Relaxed structures: P63/mmc PdTe(10-10) on Pm-3m SrTiO3(100)

4 cells of PdTe(10-10) on 6 of SrTiO3(100), with [0001] along [011]; the film is strained by −0.8% and −3.3% in the plane and +2.6% along its normal. The learned potential PET-MAD placed the film on the substrate, for up to three pairs of terminations. DFT then relaxed up to 6 Å on each side of the interface, with the rest of the substrate held and the rest of the film rigid, and the same atoms of each slab alone.

The interface (90 O, 32 Pd, 30 Sr, 32 Te and 30 Ti atoms), relaxed in r2SCAN+rVV10:
214
Lattice="3.902 3.902 0 -11.7059 11.7059 0 0 0 48" pbc="T T F"
O 0.046 1.98 7.046
O -1.913 3.937 7.039
O 1.989 3.937 7.039
O -3.856 5.881 7.046
O 0.046 5.881 7.046
O -5.815 7.839 7.039
O -1.913 7.839 7.039
O -7.758 9.783 7.046
O -3.856 9.783 7.046
O -9.717 11.741 7.039
O -5.815 11.741 7.039
O -7.758 13.685 7.046
Ti 1.89 1.905 7.133
Ti -2.012 5.806 7.133
Ti 1.89 5.806 7.133
Ti -5.914 9.708 7.133
Ti -2.012 9.708 7.133
Ti -5.914 13.61 7.133
Sr -0.035 3.886 8.874
Sr 3.867 3.886 8.874
Sr -3.937 7.787 8.874
Sr -0.035 7.787 8.874
Sr -7.839 11.69 8.874
Sr -3.937 11.69 8.874
O -1.932 1.957 8.974
O -5.834 5.859 8.974
O -1.932 5.859 8.974
O -9.736 9.761 8.974
O -5.834 9.761 8.974
O -9.736 13.663 8.974
Ti 1.908 1.948 10.942
O 0.022 1.952 10.924
O -1.923 3.902 10.925
O 1.979 3.902 10.925
Ti -1.994 5.85 10.942
Ti 1.908 5.85 10.942
O -3.88 5.854 10.924
O 0.022 5.854 10.924
O -5.825 7.804 10.925
O -1.923 7.804 10.925
O -7.782 9.756 10.924
Ti -5.896 9.752 10.942
O -3.88 9.756 10.924
Ti -1.994 9.752 10.942
O -9.727 11.707 10.925
O -5.825 11.707 10.925
O -7.782 13.658 10.924
Ti -5.896 13.654 10.942
Sr 0 0 12.864
O -1.951 1.951 12.864
O 1.951 1.951 12.864
Sr -3.902 3.902 12.864
Sr 0 3.902 12.864
O -5.853 5.853 12.864
O -1.951 5.853 12.864
Sr -7.804 7.804 12.864
Sr -3.902 7.804 12.864
O -9.755 9.755 12.864
O -5.853 9.755 12.864
Sr -7.804 11.706 12.864
Ti -1.951 1.951 14.814
O 0 1.951 14.814
Ti 1.951 1.951 14.814
O -1.951 3.902 14.814
O 1.951 3.902 14.814
Ti -5.853 5.853 14.814
O -3.902 5.853 14.814
Ti -1.951 5.853 14.814
O 0 5.853 14.814
O -5.853 7.804 14.814
O -1.951 7.804 14.814
Ti -9.755 9.755 14.814
O -7.804 9.755 14.814
Ti -5.853 9.755 14.814
O -3.902 9.755 14.814
O -9.755 11.706 14.814
O -5.853 11.706 14.814
O -7.804 13.657 14.814
Sr 0 0 16.765
O -1.951 1.951 16.765
O 1.951 1.951 16.765
Sr -3.902 3.902 16.765
Sr 0 3.902 16.765
O -5.853 5.853 16.765
O -1.951 5.853 16.765
Sr -7.804 7.804 16.765
Sr -3.902 7.804 16.765
O -9.755 9.755 16.765
O -5.853 9.755 16.765
Sr -7.804 11.706 16.765
Ti -1.951 1.951 18.716
O 0 1.951 18.716
Ti 1.951 1.951 18.716
O -1.951 3.902 18.716
O 1.951 3.902 18.716
Ti -5.853 5.853 18.716
O -3.902 5.853 18.716
Ti -1.951 5.853 18.716
O 0 5.853 18.716
O -5.853 7.804 18.716
O -1.951 7.804 18.716
Ti -9.755 9.755 18.716
O -7.804 9.755 18.716
Ti -5.853 9.755 18.716
O -3.902 9.755 18.716
O -9.755 11.706 18.716
O -5.853 11.706 18.716
O -7.804 13.657 18.716
O 1.938 1.946 20.649
O -1.941 1.962 20.65
Sr -0.002 3.9 20.633
Sr 3.897 3.904 20.63
O -1.957 5.84 20.649
O -5.847 5.867 20.649
Sr -7.802 7.805 20.633
Sr -3.905 7.809 20.63
Sr 0.001 7.8 20.629
O -5.863 9.746 20.65
O -9.741 9.761 20.649
Sr -7.8 11.704 20.629
O 0.002 2.024 22.643
O -2.023 3.903 22.64
O 2.019 3.902 22.6
O -0.003 5.779 22.603
O -3.903 5.921 22.623
O -5.924 7.804 22.644
O -1.887 7.803 22.58
O -3.901 9.689 22.599
O -7.804 9.828 22.64
O -9.822 11.708 22.623
O -5.778 11.71 22.603
O -7.802 13.594 22.58
Ti 1.941 1.954 22.661
Ti -1.958 5.848 22.658
Ti -5.856 5.862 22.661
Ti 1.943 5.851 22.682
Ti -9.751 9.761 22.658
Ti -5.852 9.762 22.682
Sr -0.001 3.916 24.423
Sr -3.867 7.821 24.387
Sr -0.045 7.789 24.383
Sr -3.916 11.705 24.423
Sr -7.79 11.751 24.383
Sr -7.822 15.572 24.388
O 1.922 5.825 24.563
O -1.926 5.906 24.56
O -1.972 9.698 24.559
O -5.822 9.785 24.563
O -5.905 13.633 24.56
O -9.696 13.679 24.559
Te 0.457 1.54 27.474
Te -2.455 4.451 27.476
Te -5.435 7.355 27.475
Te -8.346 10.266 27.477
Pd -1.975 2.017 28.716
Pd -0.035 3.963 28.677
Pd -4.925 4.945 28.69
Pd -2.963 6.862 28.688
Pd -5.911 9.787 28.716
Pd -10.756 10.776 28.688
Pd -3.955 11.749 28.678
Pd -8.838 12.737 28.689
Te 2.42 3.483 29.77
Te -0.509 6.419 29.77
Te -3.475 9.293 29.77
Te -6.41 12.223 29.77
Te -0.997 3.001 31.155
Te -3.944 5.907 31.15
Te -6.893 8.81 31.155
Te -9.8 11.757 31.15
Pd -0.533 0.553 32.301
Pd 1.441 2.497 32.303
Pd -3.445 3.467 32.301
Pd -1.5 5.441 32.304
Pd -4.444 8.348 32.302
Pd -2.487 10.275 32.302
Pd -7.359 11.259 32.302
Pd -5.431 13.216 32.303
Te 0.933 4.932 33.564
Te -1.994 7.858 33.564
Te -4.92 10.785 33.564
Te -7.847 13.711 33.564
Te 0.446 1.515 34.783
Te -2.481 4.442 34.783
Te -5.407 7.368 34.783
Te -8.334 10.295 34.783
Pd -1.995 2.005 36.027
Pd -0.051 3.947 36.024
Pd -4.922 4.931 36.027
Pd -2.977 6.874 36.024
Pd -7.848 7.858 36.027
Pd -5.904 9.8 36.024
Pd -10.774 10.784 36.027
Pd -8.83 12.727 36.024
Te 2.389 3.46 37.212
Te -0.537 6.386 37.212
Te -3.464 9.313 37.212
Te -6.39 12.239 37.212
Te -1.024 2.965 38.581
Te -3.951 5.891 38.581
Te -6.877 8.818 38.581
Te -9.803 11.744 38.581
Pd 1.428 2.489 39.662
Pd 3.356 4.417 39.671
Pd -1.499 5.415 39.662
Pd 0.43 7.343 39.671
Pd -4.425 8.341 39.662
Pd -2.497 10.27 39.671
Pd -7.352 11.268 39.662
Pd -5.423 13.196 39.671
Te 0.928 4.913 40.914
Te -1.999 7.839 40.914
Te -4.925 10.766 40.914
Te -7.852 13.692 40.914

The strained slab of P63/mmc PdTe(10-10) alone (32 Pd and 32 Te atoms), relaxed in r2SCAN+rVV10:
64
Lattice="3.902 3.902 0 -11.7059 11.7059 0 0 0 26.88" pbc="T T F"
Te 0.45 1.52 6.731
Te -2.474 4.448 6.731
Te -5.401 7.375 6.731
Te -8.328 10.3 6.731
Pd -1.981 2.015 7.964
Pd -0.043 3.954 7.966
Pd -4.907 4.943 7.965
Pd -2.968 6.88 7.966
Pd -7.835 7.869 7.964
Pd -5.895 9.806 7.967
Pd -10.762 10.793 7.963
Pd -8.824 12.732 7.967
Te 2.403 3.473 9.032
Te -0.523 6.401 9.033
Te -3.449 9.327 9.033
Te -6.377 12.252 9.033
Te -1.012 2.989 10.421
Te -3.938 5.916 10.421
Te -6.866 8.842 10.421
Te -9.793 11.767 10.42
Pd -0.53 0.548 11.572
Pd 1.43 2.505 11.577
Pd -3.454 3.477 11.575
Pd -1.495 5.434 11.575
Pd -6.382 6.4 11.571
Pd -4.425 8.359 11.578
Pd -9.31 9.325 11.569
Pd -7.352 11.284 11.58
Te 0.94 4.942 12.831
Te -1.987 7.869 12.831
Te -4.913 10.796 12.831
Te -7.84 13.722 12.831
Te 0.452 1.526 14.05
Te -2.474 4.452 14.05
Te -5.4 7.379 14.05
Te -8.327 10.306 14.05
Pd -1.988 2.016 15.293
Pd -0.044 3.958 15.29
Pd -4.915 4.942 15.293
Pd -2.97 6.885 15.29
Pd -7.841 7.869 15.293
Pd -5.897 9.811 15.29
Pd -10.768 10.795 15.293
Pd -8.823 12.738 15.29
Te 2.396 3.471 16.479
Te -0.53 6.397 16.479
Te -3.457 9.324 16.479
Te -6.383 12.25 16.479
Te -1.017 2.976 17.847
Te -3.944 5.902 17.847
Te -6.87 8.829 17.847
Te -9.797 11.755 17.847
Pd 1.435 2.499 18.929
Pd 3.363 4.427 18.937
Pd -1.492 5.426 18.929
Pd 0.436 7.354 18.937
Pd -4.418 8.352 18.929
Pd -2.49 10.28 18.937
Pd -7.345 11.279 18.929
Pd -5.417 13.207 18.937
Te 0.935 4.923 20.18
Te -1.992 7.85 20.18
Te -4.918 10.777 20.18
Te -7.845 13.703 20.18

The interface (90 O, 32 Pd, 30 Sr, 32 Te and 30 Ti atoms), relaxed in r2SCAN+rVV10:
214
Lattice="3.902 3.902 0 -11.7059 11.7059 0 0 0 48" pbc="T T F"
O 1.948 1.948 7.071
O -1.954 5.85 7.071
O 1.948 5.85 7.071
O -5.856 9.752 7.071
O -1.954 9.752 7.071
O -5.856 13.654 7.071
Sr 0.004 0.002 7.279
Sr -3.898 3.904 7.279
Sr 0.004 3.904 7.279
Sr -7.8 7.806 7.279
Sr -3.898 7.806 7.279
Sr -7.8 11.708 7.279
O -0.001 1.949 9.017
Ti -1.95 1.952 8.971
Ti 1.952 1.952 8.971
O -1.952 3.9 9.016
O 1.95 3.9 9.016
Ti -5.852 5.854 8.971
O -3.903 5.851 9.017
Ti -1.95 5.854 8.971
O -0.001 5.851 9.017
O -5.854 7.802 9.016
O -1.952 7.802 9.016
Ti -9.754 9.756 8.971
O -7.805 9.753 9.017
Ti -5.852 9.756 8.971
O -3.903 9.753 9.017
O -9.756 11.704 9.016
O -5.854 11.704 9.016
O -7.805 13.655 9.017
Sr 0.002 0.001 11.024
O 1.95 1.949 10.982
Sr -3.9 3.903 11.024
Sr 0.002 3.903 11.024
O -1.952 5.851 10.982
O 1.95 5.851 10.982
Sr -7.802 7.805 11.024
Sr -3.9 7.805 11.024
O -5.854 9.753 10.982
O -1.952 9.753 10.982
Sr -7.802 11.707 11.024
O -5.854 13.655 10.982
Ti -1.951 1.951 12.917
O 0 1.951 12.917
Ti 1.951 1.951 12.917
O -1.951 3.902 12.917
O 1.951 3.902 12.917
Ti -5.853 5.853 12.917
O -3.902 5.853 12.917
Ti -1.951 5.853 12.917
O 0 5.853 12.917
O -5.853 7.804 12.917
O -1.951 7.804 12.917
Ti -9.755 9.755 12.917
O -7.804 9.755 12.917
Ti -5.853 9.755 12.917
O -3.902 9.755 12.917
O -9.755 11.706 12.917
O -5.853 11.706 12.917
O -7.804 13.657 12.917
Sr 0 0 14.868
O -1.951 1.951 14.868
O 1.951 1.951 14.868
Sr -3.902 3.902 14.868
Sr 0 3.902 14.868
O -5.853 5.853 14.868
O -1.951 5.853 14.868
Sr -7.804 7.804 14.868
Sr -3.902 7.804 14.868
O -9.755 9.755 14.868
O -5.853 9.755 14.868
Sr -7.804 11.706 14.868
Ti -1.951 1.951 16.819
O 0 1.951 16.819
Ti 1.951 1.951 16.819
O -1.951 3.902 16.819
O 1.951 3.902 16.819
Ti -5.853 5.853 16.819
O -3.902 5.853 16.819
Ti -1.951 5.853 16.819
O 0 5.853 16.819
O -5.853 7.804 16.819
O -1.951 7.804 16.819
Ti -9.755 9.755 16.819
O -7.804 9.755 16.819
Ti -5.853 9.755 16.819
O -3.902 9.755 16.819
O -9.755 11.706 16.819
O -5.853 11.706 16.819
O -7.804 13.657 16.819
Sr 0 0 18.77
O -1.951 1.951 18.77
O 1.951 1.951 18.77
Sr -3.902 3.902 18.77
Sr 0 3.902 18.77
O -5.853 5.853 18.77
O -1.951 5.853 18.77
Sr -7.804 7.804 18.77
Sr -3.902 7.804 18.77
O -9.755 9.755 18.77
O -5.853 9.755 18.77
Sr -7.804 11.706 18.77
O 0.014 1.818 20.709
Ti -1.981 1.986 20.711
Ti 1.913 1.984 20.698
O -1.817 3.89 20.712
O 1.85 3.889 20.712
O -3.885 5.717 20.716
Ti -5.885 5.891 20.695
Ti -1.984 5.881 20.693
O 0.013 5.956 20.713
O -5.715 7.786 20.718
O -2.051 7.787 20.718
O -7.783 9.616 20.704
Ti -9.788 9.794 20.709
Ti -5.894 9.79 20.697
O -3.884 9.853 20.721
O -9.618 11.689 20.714
O -5.952 11.685 20.707
O -7.786 13.756 20.716
O -1.943 1.945 22.671
O -5.831 5.832 22.67
O -1.929 5.831 22.677
O -9.713 9.716 22.663
O -5.848 9.749 22.677
O -9.742 13.646 22.652
Sr -0.021 3.925 22.777
Sr 3.87 3.931 22.767
Sr -3.927 7.832 22.769
Sr -0.02 7.821 22.762
Sr -7.827 11.733 22.766
Sr -3.935 11.737 22.774
Ti 1.894 2.009 24.498
Ti -2 5.902 24.513
Ti 1.887 5.915 24.548
Ti -9.816 9.816 24.534
Ti -5.916 9.819 24.52
Ti -2.005 9.807 24.504
O -9.731 11.673 24.547
O 0.048 1.928 24.562
O -1.931 3.867 24.613
O 1.993 3.856 24.564
O -3.86 5.828 24.591
O 0.035 5.815 24.612
O -5.823 7.761 24.588
O -1.907 7.762 24.592
O -7.761 9.726 24.617
O -3.859 9.708 24.589
O -5.806 11.664 24.616
O -7.768 13.617 24.551
Te -1.479 1.529 27.494
Te -4.365 4.418 27.471
Te -7.319 7.371 27.481
Te -10.195 10.245 27.516
Pd 0.984 1.008 28.655
Pd 2.945 2.969 28.657
Pd -1.948 3.947 28.704
Pd 0.006 5.903 28.705
Pd -4.872 6.859 28.681
Pd -2.903 8.827 28.682
Pd -7.781 9.783 28.717
Pd -5.828 11.735 28.719
Te 0.512 3.443 29.749
Te -2.431 6.385 29.76
Te -5.343 9.297 29.768
Te -8.292 12.248 29.757
Te 0.012 0.043 31.139
Te -5.84 5.892 31.138
Te -2.912 2.966 31.153
Te -8.768 8.822 31.161
Pd -0.47 2.485 32.294
Pd 1.472 4.426 32.292
Pd -3.401 5.414 32.297
Pd -1.458 7.357 32.295
Pd -6.319 8.332 32.299
Pd -4.377 10.276 32.297
Pd -9.251 11.267 32.296
Pd -7.31 13.209 32.294
Te 1.964 1.994 33.557
Te -0.963 4.92 33.557
Te -3.889 7.847 33.557
Te -6.815 10.773 33.557
Te -1.45 1.504 34.777
Te -4.376 4.43 34.777
Te -7.303 7.357 34.777
Te -10.229 10.283 34.777
Pd 0.98 1.009 36.017
Pd 2.938 2.969 36.02
Pd -1.946 3.936 36.017
Pd 0.012 5.895 36.02
Pd -4.873 6.862 36.017
Pd -2.915 8.822 36.02
Pd -7.799 9.789 36.017
Pd -5.841 11.748 36.02
Te 0.494 3.448 37.205
Te -2.433 6.375 37.205
Te -5.359 9.301 37.205
Te -8.286 12.228 37.205
Te 0.007 0.027 38.574
Te -2.919 2.953 38.574
Te -5.846 5.88 38.574
Te -8.772 8.806 38.574
Pd -0.468 2.477 39.656
Pd 1.461 4.405 39.664
Pd -3.394 5.404 39.656
Pd -1.466 7.332 39.664
Pd -6.321 8.33 39.656
Pd -4.392 10.258 39.664
Pd -9.247 11.257 39.656
Pd -7.319 13.185 39.664
Te 1.959 1.975 40.907
Te -0.968 4.901 40.907
Te -3.894 7.828 40.907
Te -6.821 10.754 40.907
